Relaxed structures from a DFT study of Ru on Au's site in Au (Fm-3m)

They can include metastable forms and reference structures, such as a clean host or a free molecule. Learned potentials proposed many of the starting structures, and made any amorphous part.

A periodic cell (Au107Ru, net moment 1.8 μB), relaxed in r2SCAN:
108
Lattice="0 0 12.3733 12.3733 0 0 0 12.3733 0" pbc="T T T"
Au 0.015 0 0
Au 4.11 0 0
Ru 8.249 0 0
Au 6.211 2.038 0
Au 10.287 2.038 0
Au 2.062 2.067 0
Au 4.134 4.114 0
Au 8.249 4.139 0
Au 12.363 4.114 0
Au 2.062 6.187 0
Au 6.182 6.187 0
Au 10.316 6.187 0
Au 8.249 8.234 0
Au 4.134 8.259 0
Au 12.363 8.259 0
Au 2.062 10.306 0
Au 6.211 10.336 0
Au 10.287 10.336 0
Au 6.211 0 2.038
Au 10.287 0 2.038
Au 8.249 2.038 2.038
Au 8.249 10.336 2.038
Au 2.062 0 2.067
Au 4.129 2.059 2.059
Au 12.369 2.059 2.059
Au 2.062 4.124 2.06
Au 6.19 4.12 2.059
Au 10.308 4.12 2.059
Au 0 6.187 2.06
Au 4.125 6.187 2.06
Au 8.249 6.187 2.067
Au 2.062 8.249 2.06
Au 6.19 8.253 2.059
Au 10.308 8.253 2.059
Au 4.129 10.314 2.059
Au 12.369 10.314 2.059
Au 4.134 0 4.114
Au 8.249 0 4.139
Au 12.363 0 4.114
Au 2.062 2.06 4.124
Au 6.19 2.059 4.12
Au 10.308 2.059 4.12
Au 4.126 4.123 4.123
Au 8.249 4.114 4.114
Au 12.372 4.123 4.123
Au 2.062 6.187 4.123
Au 6.189 6.187 4.124
Au 10.309 6.187 4.124
Au 4.126 8.251 4.123
Au 8.249 8.259 4.114
Au 12.372 8.251 4.123
Au 2.062 10.313 4.124
Au 6.19 10.314 4.12
Au 10.308 10.314 4.12
Au 2.062 0 6.187
Au 6.182 0 6.187
Au 10.316 0 6.187
Au 0 2.06 6.187
Au 4.125 2.06 6.187
Au 8.249 2.067 6.187
Au 2.062 4.123 6.187
Au 6.189 4.124 6.187
Au 10.309 4.124 6.187
Au -0.001 6.187 6.187
Au 4.125 6.187 6.187
Au 8.249 6.187 6.187
Au 2.062 8.25 6.187
Au 6.189 8.249 6.187
Au 10.309 8.249 6.187
Au 0 10.313 6.187
Au 4.125 10.313 6.187
Au 8.249 10.306 6.187
Au 8.249 0 8.234
Au 2.062 2.06 8.249
Au 2.062 6.187 8.25
Au 6.189 6.187 8.249
Au 10.309 6.187 8.249
Au 2.062 10.313 8.249
Au 4.134 0 8.259
Au 12.363 0 8.259
Au 6.19 2.059 8.253
Au 10.308 2.059 8.253
Au 4.126 4.123 8.251
Au 8.249 4.114 8.259
Au 12.372 4.123 8.251
Au 4.126 8.251 8.251
Au 8.249 8.259 8.259
Au 12.372 8.251 8.251
Au 6.19 10.314 8.253
Au 10.308 10.314 8.253
Au 2.062 0 10.306
Au 6.211 0 10.336
Au 10.287 0 10.336
Au 8.249 2.038 10.336
Au 4.129 2.059 10.314
Au 12.369 2.059 10.314
Au 2.062 4.124 10.313
Au 6.19 4.12 10.314
Au 10.308 4.12 10.314
Au 0 6.187 10.313
Au 4.125 6.187 10.313
Au 8.249 6.187 10.306
Au 2.062 8.249 10.313
Au 6.19 8.253 10.314
Au 10.308 8.253 10.314
Au 4.129 10.314 10.314
Au 8.249 10.336 10.336
Au 12.369 10.314 10.314

A periodic cell (Au107Ru), relaxed in RPBE:
108
Lattice="0 0 12.5939 12.5939 0 0 0 12.5939 0" pbc="T T T"
Au 0.027 0 0
Au 4.171 0 0
Ru 8.396 0 0
Au 2.099 2.109 0
Au 6.336 2.06 0
Au 10.456 2.06 0
Au 4.214 4.182 0
Au 8.396 4.225 0
Au 12.578 4.182 0
Au 2.099 6.297 0
Au 6.287 6.297 0
Au 10.505 6.297 0
Au 4.214 8.412 0
Au 8.396 8.369 0
Au 12.578 8.412 0
Au 2.099 10.485 0
Au 6.336 10.534 0
Au 10.456 10.534 0
Au 2.099 0 2.109
Au 6.336 0 2.06
Au 10.456 0 2.06
Au 4.209 2.092 2.092
Au 8.396 2.06 2.06
Au 12.583 2.092 2.092
Au 2.099 4.197 2.096
Au 6.304 4.187 2.092
Au 10.488 4.187 2.092
Au -0.001 6.297 2.096
Au 4.199 6.297 2.096
Au 8.396 6.297 2.109
Au 2.099 8.397 2.096
Au 6.304 8.407 2.092
Au 10.488 8.407 2.092
Au 4.209 10.502 2.092
Au 8.396 10.534 2.06
Au 12.583 10.502 2.092
Au 4.214 0 4.182
Au 8.396 0 4.225
Au 12.578 0 4.182
Au 2.099 2.096 4.197
Au 6.304 2.092 4.187
Au 10.488 2.092 4.187
Au 4.201 4.195 4.195
Au 8.396 4.182 4.182
Au 12.591 4.195 4.195
Au 2.099 6.297 4.196
Au 6.3 6.297 4.197
Au 10.492 6.297 4.197
Au 4.201 8.399 4.195
Au 8.396 8.412 4.182
Au 12.591 8.399 4.195
Au 2.099 10.498 4.197
Au 6.304 10.502 4.187
Au 10.488 10.502 4.187
Au 2.099 0 6.297
Au 6.287 0 6.297
Au 10.505 0 6.297
Au -0.001 2.096 6.297
Au 4.199 2.096 6.297
Au 8.396 2.109 6.297
Au 2.099 4.196 6.297
Au 6.3 4.197 6.297
Au 10.492 4.197 6.297
Au 4.2 6.297 6.297
Au 8.396 6.297 6.297
Au 12.592 6.297 6.297
Au 2.099 8.398 6.297
Au 6.3 8.397 6.297
Au 10.492 8.397 6.297
Au -0.001 10.498 6.297
Au 4.199 10.498 6.297
Au 8.396 10.485 6.297
Au 4.214 0 8.412
Au 8.396 0 8.369
Au 12.578 0 8.412
Au 2.099 2.096 8.397
Au 6.304 2.092 8.407
Au 10.488 2.092 8.407
Au 4.201 4.195 8.399
Au 8.396 4.182 8.412
Au 12.591 4.195 8.399
Au 2.099 6.297 8.398
Au 6.3 6.297 8.397
Au 10.492 6.297 8.397
Au 4.201 8.399 8.399
Au 8.396 8.412 8.412
Au 12.591 8.399 8.399
Au 2.099 10.498 8.397
Au 6.304 10.502 8.407
Au 10.488 10.502 8.407
Au 2.099 0 10.485
Au 6.336 0 10.534
Au 10.456 0 10.534
Au 4.209 2.092 10.502
Au 8.396 2.06 10.534
Au 12.583 2.092 10.502
Au 2.099 4.197 10.498
Au 6.304 4.187 10.502
Au 10.488 4.187 10.502
Au -0.001 6.297 10.498
Au 4.199 6.297 10.498
Au 8.396 6.297 10.485
Au 2.099 8.397 10.498
Au 6.304 8.407 10.502
Au 10.488 8.407 10.502
Au 4.209 10.502 10.502
Au 8.396 10.534 10.534
Au 12.583 10.502 10.502
